Relaxed surfaces of Cd2OTe (I-42d)

Miller indices refer to the conventional cell with roughly a = 5.9 Å, c = 11.4 Å. A slab's termination, or an adsorbate's site, needn't be the most stable one. Unless it was free, the lattice is the bulk crystal's, which may come from another functional.

A (101) slab (24 Cd, 12 O and 12 Te atoms), relaxed in r2SCAN with the first 22 atoms held:
48
Lattice="5.7962 0 0 0 12.7242 0 0 0 29.8598" pbc="T T F"
Te 0 2.402 11.705
Te 2.898 8.764 11.705
Cd 3.801 0.481 12.35
Cd 0.903 6.843 12.35
Te 2.898 4.923 12.995
Te 0 11.285 12.995
Cd 1.449 2.753 14.126
Cd 4.347 9.115 14.126
O 2.898 1.081 14.285
O 0 7.444 14.285
Cd 4.893 5.523 14.93
Cd 1.995 11.885 14.93
O 0 3.602 15.575
O 2.898 9.965 15.575
Cd 4.347 1.931 15.734
Cd 1.449 8.293 15.734
Te 2.898 6.123 16.865
Te 0 12.486 16.865
Cd 0.903 4.203 17.51
Cd 3.801 10.565 17.51
Te 2.898 2.282 18.155
Te 0 8.644 18.155
Te 0.912 0.071 7.498
Te 2.86 7.657 7.458
Cd 1.468 10.015 7.786
Cd 1.688 5.705 9.154
Cd 4.656 11.998 9.217
O 2.736 3.866 9.306
O 5.738 10.052 9.361
Cd 1.994 1.859 9.606
Cd 4.739 8.127 9.624
O 5.752 6.277 10.364
O 2.988 12.658 10.389
Cd 4.367 4.535 10.564
Cd 1.528 10.996 10.693
Cd 4.427 6.413 19.167
Cd 1.468 0.149 19.296
O 0.089 4.751 19.47
O 2.854 11.131 19.496
Cd 1.841 9.281 20.236
Cd 4.892 2.824 20.254
O 2.84 7.356 20.499
O 5.634 0.818 20.554
Cd 1.758 5.41 20.643
Cd 4.586 11.703 20.706
Cd 4.366 7.393 22.073
Te 3.81 4.613 22.362
Te 5.758 9.751 22.402

A (101) slab (24 Cd, 12 O and 12 Te atoms), relaxed in r2SCAN with the first 16 atoms held:
48
Lattice="6.9911 0 0 2.1855 10.5495 0 0 0 28.7287" pbc="T T F"
Te 2.186 0.996 12.35
Te 6.774 6.27 12.35
Cd 6.602 2.015 12.995
Cd 4.199 7.29 12.995
Te 3.278 4.678 13.64
Te 7.867 9.953 13.64
Cd 7.695 5.097 14.771
Cd 5.292 10.372 14.771
O 6.774 3.086 14.93
O 4.371 8.36 14.93
Cd 4.652 3.111 15.575
Cd 2.249 8.386 15.575
O 3.278 1.493 16.22
O 7.867 6.768 16.22
Cd 1.156 2.119 16.379
Cd 5.744 7.394 16.379
Te 1.85 6.681 6.962
Te 4.492 2.505 7.289
Te 5.602 4.967 8.011
Te 0.896 0.116 8.161
Cd 7.557 8.531 8.241
Cd 1.984 2.635 8.444
Cd 3.168 6.11 9.384
Cd 5.551 1.028 9.553
O 6.797 9.541 9.905
O 2.136 4.151 9.956
Cd 4.572 9.524 10.309
Cd 6.954 4.288 10.389
O 3.333 7.765 10.964
O 5.69 2.582 11.097
Cd 3.597 3.228 11.303
Cd 8.25 8.456 11.316
Te 4.22 5.219 17.394
Te 2.274 10.357 17.552
Cd 4.293 0.523 17.857
Cd 1.575 6.312 18.262
Te 0.809 3.532 18.979
Te 6.042 8.627 19.097
O 4.366 1.811 19.818
Cd 4.952 4.014 19.763
Cd 3.407 8.773 19.97
O 2.23 7.063 20.111
Cd 2.327 1.455 20.304
Cd 6.105 0.835 20.417
O 0.907 0.12 21.091
O 4.638 4.988 21.636
Cd 2.516 5.544 21.64
Cd 6.732 5.328 22.053

A (102) slab (24 Cd, 12 O and 12 Te atoms), relaxed in r2SCAN:
48
Lattice="5.7962 0 0 0 16.2079 0 0 0 25.2704" pbc="T T F"
Te 3.037 1.838 6.995
Te 2.826 13.943 7.11
Cd 2.128 4.323 7.621
O 2.911 6.207 7.944
Cd 2.482 8.222 7.937
O 2.846 10.246 7.937
Cd 1.333 16.134 8.007
Cd 1.572 11.856 8.435
Cd 4.622 14.15 9.309
Te 5.776 3.886 9.41
Te 5.766 8.141 9.393
Cd 4.34 10.541 9.489
O 5.659 16.128 9.583
Cd 4.127 1.574 9.652
Cd 3.994 6.025 9.838
O 5.698 12.247 9.756
Cd 1.197 0.345 11.333
O 2.77 1.922 11.423
Cd 1.882 3.991 11.521
Te 2.789 14.186 11.499
O 2.812 6.011 11.713
Te 2.737 10.126 11.797
Cd 0.77 12.228 11.828
Cd 1.317 7.66 11.851
Cd 3.668 1.814 13.442
Cd 4.215 6.381 13.419
Te 5.635 3.915 13.474
O 5.71 8.03 13.557
Cd 4.781 10.05 13.75
O 5.668 12.119 13.847
Te 5.687 16.063 13.772
Cd 4.095 13.696 13.938
Cd 1.096 8.016 15.432
O 2.8 1.794 15.514
Cd 1.229 12.468 15.618
O 2.76 14.121 15.688
Cd 1.442 3.5 15.781
Te 2.868 5.9 15.877
Te 2.878 10.155 15.861
Cd 1.724 16.099 15.962
Cd 4.47 2.185 16.836
O 5.744 3.795 17.334
Cd 5.38 5.82 17.334
O 0.013 7.835 17.326
Cd 4.231 14.115 17.264
Cd 5.026 9.718 17.649
Te 5.724 0.099 18.161
Te 0.139 12.204 18.275

A (110) slab (12 Cd, 6 O and 6 Te atoms), relaxed in r2SCAN:
24
Lattice="6.9911 0 0 -2.1855 6.6407 0 0 0 25.3986" pbc="T T F"
Te 1.506 6.618 7.15
O 5.758 3.418 7.815
Cd -0.865 5.478 7.827
Cd 3.867 2.57 8.186
Cd 0.216 2.732 9.252
O 2.322 3.337 9.542
Cd 2.109 5.568 9.764
Te 6.923 0.048 9.875
Cd 3.191 2.22 11.307
O 3.462 0.01 11.546
Te 5.783 3.361 11.707
Cd -0.753 6.122 12.267
Cd 2.743 6.122 13.131
Te 2.287 3.361 13.691
O 6.957 0.01 13.853
Cd -0.305 2.22 14.092
Te 3.427 0.048 15.524
Cd -1.386 5.568 15.634
O 5.818 3.337 15.857
Cd 3.711 2.732 16.147
Cd 0.371 2.57 17.213
O 2.262 3.418 17.584
Cd 2.63 5.478 17.572
Te -1.99 6.618 18.248

A (103) slab (32 Cd, 16 O and 16 Te atoms), relaxed in r2SCAN with the first 22 atoms held:
64
Lattice="10.7735 0 0 3.1184 11.1652 0 0 0 27.0349" pbc="T T F"
O 8.223 0.712 11.54
O 9.782 6.295 11.54
Cd 10.38 1.048 11.936
Cd 11.939 6.63 11.936
O 2.836 5.226 12.331
O 4.396 10.808 12.331
Cd 3.14 0.627 13.025
Cd 4.699 6.21 13.025
Te 6.664 4.157 13.122
Te 8.223 9.739 13.122
Cd 9.114 5.544 13.517
Cd 10.674 11.126 13.517
Te 10.492 3.088 13.913
Te 12.051 8.67 13.913
Cd 2.462 3.826 14.01
Cd 4.021 9.408 14.01
O 3.546 2.019 14.704
O 5.105 7.601 14.704
Cd 5.702 2.354 15.099
Cd 7.261 7.937 15.099
O 7.373 0.95 15.495
O 8.932 6.532 15.495
Te 8.663 0.565 7.094
Te 9.912 5.859 7.132
Cd 8.861 3.259 7.547
Cd 0.418 0.505 8.136
Cd 1.742 5.922 8.065
O 3.488 4.924 8.62
O 5.104 10.479 8.735
Cd 5.537 4.968 9.043
Cd 7.145 10.502 9.096
O 7.422 3.932 9.192
O 9.016 9.657 9.342
Te 12.628 8.332 9.709
Cd 10.886 10.658 9.661
Cd 9.168 5.167 9.828
Te 11.09 2.856 9.851
Cd 2.838 3.992 10.481
Cd 4.335 9.463 10.509
Te 4.43 1.735 10.641
Te 6.073 7.26 10.638
Cd 8.837 8.17 10.847
Cd 7.156 2.509 10.871
Cd 9.216 1.923 16.145
Cd 10.719 7.648 16.211
Te 1.833 5.449 16.381
Te 3.494 11.013 16.401
Cd 2.961 0.846 16.543
Cd 4.403 6.534 16.534
Te 5.976 4.268 17.188
Cd 8.805 5.251 17.197
Te 7.603 9.743 17.329
Cd 10.297 10.823 17.382
O 11.385 9.003 17.712
O 9.676 3.294 17.816
Cd 1.043 3.186 17.907
Cd 2.654 8.778 18.012
O 2.766 2.097 18.332
O 4.39 7.685 18.379
Cd 4.725 2.295 18.931
Cd 6.393 7.635 18.945
Cd 8.133 3.462 19.494
Te 6.933 1.046 19.946
Te 8.577 6.228 19.896
